Relaxed structures from a DFT study of these cases:
- tetrakis(dimethylamido)hafnium adsorbed on a full inhibitor layer of benzotriazole (bound by benzotriazole + NH2* → C6H4N3* + NH3; 3.4 per nm²) on amorphous Si3N4 with 4.3 NH2 and 4.3 NH per nm²
- the reaction [C6H4N3]* + Hf(NMe2)4 → NMe2* + [C6H4N3]Hf(NMe2)3 (Hf(NMe2)4 = tetrakis(dimethylamido)hafnium) at a full inhibitor layer of benzotriazole (bound by benzotriazole + NH2* → C6H4N3* + NH3; 3.4 per nm²) on amorphous Si3N4 with 4.3 NH2 and 4.3 NH per nm²
- the reaction N-H* + Hf(NMe2)4 → N-Hf(NMe2)3* + HNMe2 (Hf(NMe2)4 = tetrakis(dimethylamido)hafnium) at a full inhibitor layer of benzotriazole (bound by benzotriazole + NH2* → C6H4N3* + NH3; 3.4 per nm²) on amorphous Si3N4 with 4.3 NH2 and 4.3 NH per nm²
- tetrakis(dimethylamido)hafnium adsorbed on a full inhibitor layer of benzotriazole (bound by benzotriazole + NH2* → C6H4N3* + NH3; 3.4 per nm²), less one molecule per cell, on amorphous Si3N4 with 4.3 NH2 and 4.3 NH per nm²
- the reaction N-H* + Hf(NMe2)4 → N-Hf(NMe2)3* + HNMe2 (Hf(NMe2)4 = tetrakis(dimethylamido)hafnium) at a full inhibitor layer of benzotriazole (bound by benzotriazole + NH2* → C6H4N3* + NH3; 3.4 per nm²), less one molecule per cell, on amorphous Si3N4 with 4.3 NH2 and 4.3 NH per nm²
- the reaction [C6H4N3]* + Hf(NMe2)4 → NMe2* + [C6H4N3]Hf(NMe2)3 (Hf(NMe2)4 = tetrakis(dimethylamido)hafnium) at a full inhibitor layer of benzotriazole (bound by benzotriazole + NH2* → C6H4N3* + NH3; 3.4 per nm²), less one molecule per cell, on amorphous Si3N4 with 4.3 NH2 and 4.3 NH per nm²

They can include metastable forms and reference structures, such as a clean host or a free molecule. Learned potentials proposed many of the starting structures, and made any amorphous part.

A slab (C14H36N50Si31), relaxed in r2SCAN+rVV10 with the first 39 atoms held:
131
Lattice="10.7284 0 0 0.5929 10.8538 0 0 0 30" pbc="T T F"
H 2.188 4.547 6
H 5.754 2.33 6.18
H 10.494 4.261 6.169
H 3.997 7.335 6.398
H 6.981 8.052 6.417
H 3.483 2.948 6.589
H 6.258 10.457 6.727
H 5.228 4.859 6.786
Si 1.007 4.577 6.898
H 1.956 8.568 7.009
H 10.335 1.802 7.178
N 3.734 6.919 7.282
Si 5.192 1.868 7.478
N 3.711 2.662 7.536
N 8.811 6.255 7.483
H 2.967 10.382 7.474
N 5.474 0.144 7.553
H 8.732 0.884 7.606
H 11.187 8.916 7.608
N 0.959 6.191 7.706
Si 7.428 7.49 7.714
N 8.138 0.096 7.828
Si 4.791 5.75 7.882
Si 2.231 7.385 7.867
N 10.335 8.554 8.019
N 1.193 3.546 8.275
Si 10.277 6.88 8.401
N 3.258 10.443 8.433
Si 10.619 2.415 8.501
N 6.178 6.616 8.522
Si 6.697 0.455 8.707
N 6.376 2.136 8.839
Si 2.889 3.427 8.774
Si 9.291 9.658 8.783
Si 8.696 4.95 8.914
N 7.897 8.588 8.904
N 9.094 3.269 8.985
N 3.942 4.813 9.137
N 2.371 7.853 9.543
Si 2.261 0.797 9.616
N 0.541 1.143 9.564
Si 3.482 9.263 9.636
Si 7.498 3.024 9.844
N 9.809 5.954 9.786
N 7.272 4.737 9.889
N 3.078 2.265 9.999
N 4.977 8.635 10.026
Si 6.635 8.922 10.034
Si 6.419 6.192 10.212
N 7.098 10.532 10.339
N 9.643 10.53 10.314
Si 3.927 5.098 10.823
N 3.428 10.565 10.805
Si 10.525 0.271 10.903
Si 1.957 7.081 11.108
N 7.046 7.584 11.075
N 5.01 6.29 11.242
N 2.299 5.345 11.276
Si 10.038 5.749 11.45
N 7.789 2.443 11.457
Si 8.418 10.363 11.508
Si 3.674 2.444 11.617
N 4.647 3.795 11.596
Si 4.687 7.941 11.635
N 0.966 9.682 11.603
N 10.525 4.116 11.845
N 11.102 7.063 11.754
N 3.026 8.003 12.143
N 4.745 1.26 12.237
N 10.488 1.359 12.277
Si 9.417 2.762 12.31
Si 1.449 4.217 12.3
Si 4.378 10.701 12.259
Si 10.636 8.587 12.43
N 8.951 8.871 12.357
H 5.071 4.056 12.479
N 8.705 6.005 12.483
Si 7.961 7.501 12.469
Si 6.454 1.775 12.568
N 2.236 2.707 12.577
N 5.285 9.268 12.604
N 7.386 0.387 12.912
Si 2.134 9.374 12.851
Si 1.272 1.406 13.249
H 8.588 5.35 13.252
N 2.951 10.83 13.314
H 5.582 9.18 13.571
H 7.811 10.639 13.712
N 6.188 2.828 13.885
N 8.959 3.253 13.885
N 1.478 5.034 13.939
N 0.845 8.834 13.872
H 6.794 3.607 14.1
N 7.178 7.465 14.123
H 5.274 2.888 14.302
H 9.718 3.702 14.392
N 2.611 5.555 14.398
H 8.505 2.57 14.476
N 0.391 5.244 14.677
N 6.953 6.293 14.715
H 0.92 8.197 14.651
H 9.81 0.663 14.834
N 0.824 1.841 14.841
N 7.032 8.546 14.898
H 2.615 2.877 15.201
C 10.542 1.061 15.538
C 2.239 6.178 15.535
C 1.862 2.306 15.745
C 0.842 5.976 15.714
C 6.641 6.622 15.981
H 0.256 0.208 16.072
C 6.68 8.038 16.095
H 2.362 1.473 16.262
H 10.023 1.691 16.273
H 4.029 7.157 16.281
C 2.972 6.98 16.425
H 1.426 2.965 16.506
C 10.878 6.552 16.793
H 9.811 6.405 16.918
H 6.301 4.729 16.993
C 6.33 5.808 17.084
C 6.39 8.677 17.313
H 6.411 9.756 17.399
C 2.278 7.544 17.47
C 0.887 7.331 17.654
H 2.805 8.18 18.172
C 6.062 6.449 18.269
C 6.087 7.865 18.38
H 11.124 7.81 18.492
H 5.812 5.866 19.147
H 5.861 8.311 19.341

A molecule (C12H22HfN6), relaxed in r2SCAN+rVV10:
41
C12H22HfN6
C -5.067 -0.035 0.251
C -5.361 -0.344 -1.097
C -4.367 -0.506 -2.036
C -3.046 -0.352 -1.6
N -1.869 -0.455 -2.287
N -0.937 -0.219 -1.414
N -1.408 0.038 -0.162
C -2.756 -0.042 -0.249
C -3.773 0.122 0.699
H -5.888 0.082 0.949
H -6.397 -0.454 -1.39
H -4.587 -0.743 -3.069
H -3.551 0.359 1.731
Hf 0.809 0.068 -0.012
C 2.858 -2.309 -0.136
N 2.011 -1.348 -0.81
C 2.02 -1.551 -2.25
H 3.901 -2.227 -0.475
H 2.84 -2.142 0.942
H 2.536 -3.342 -0.333
H 1.37 -0.831 -2.753
H 1.669 -2.557 -2.521
H 3.033 -1.433 -2.659
C 2.79 2.259 -1.178
N 1.64 1.853 -0.404
C 0.91 2.979 0.149
H 3.303 1.384 -1.578
H 3.505 2.823 -0.564
H 2.502 2.905 -2.019
H 0.04 2.636 0.725
H 1.535 3.572 0.831
H 0.536 3.651 -0.636
C 0.374 -1.393 2.529
N 1.029 -0.224 1.975
C 1.672 0.573 2.994
H 1.089 -2.057 3.036
H -0.404 -1.124 3.258
H -0.11 -1.982 1.74
H 2.146 1.448 2.549
H 0.954 0.918 3.754
H 2.448 0 3.522
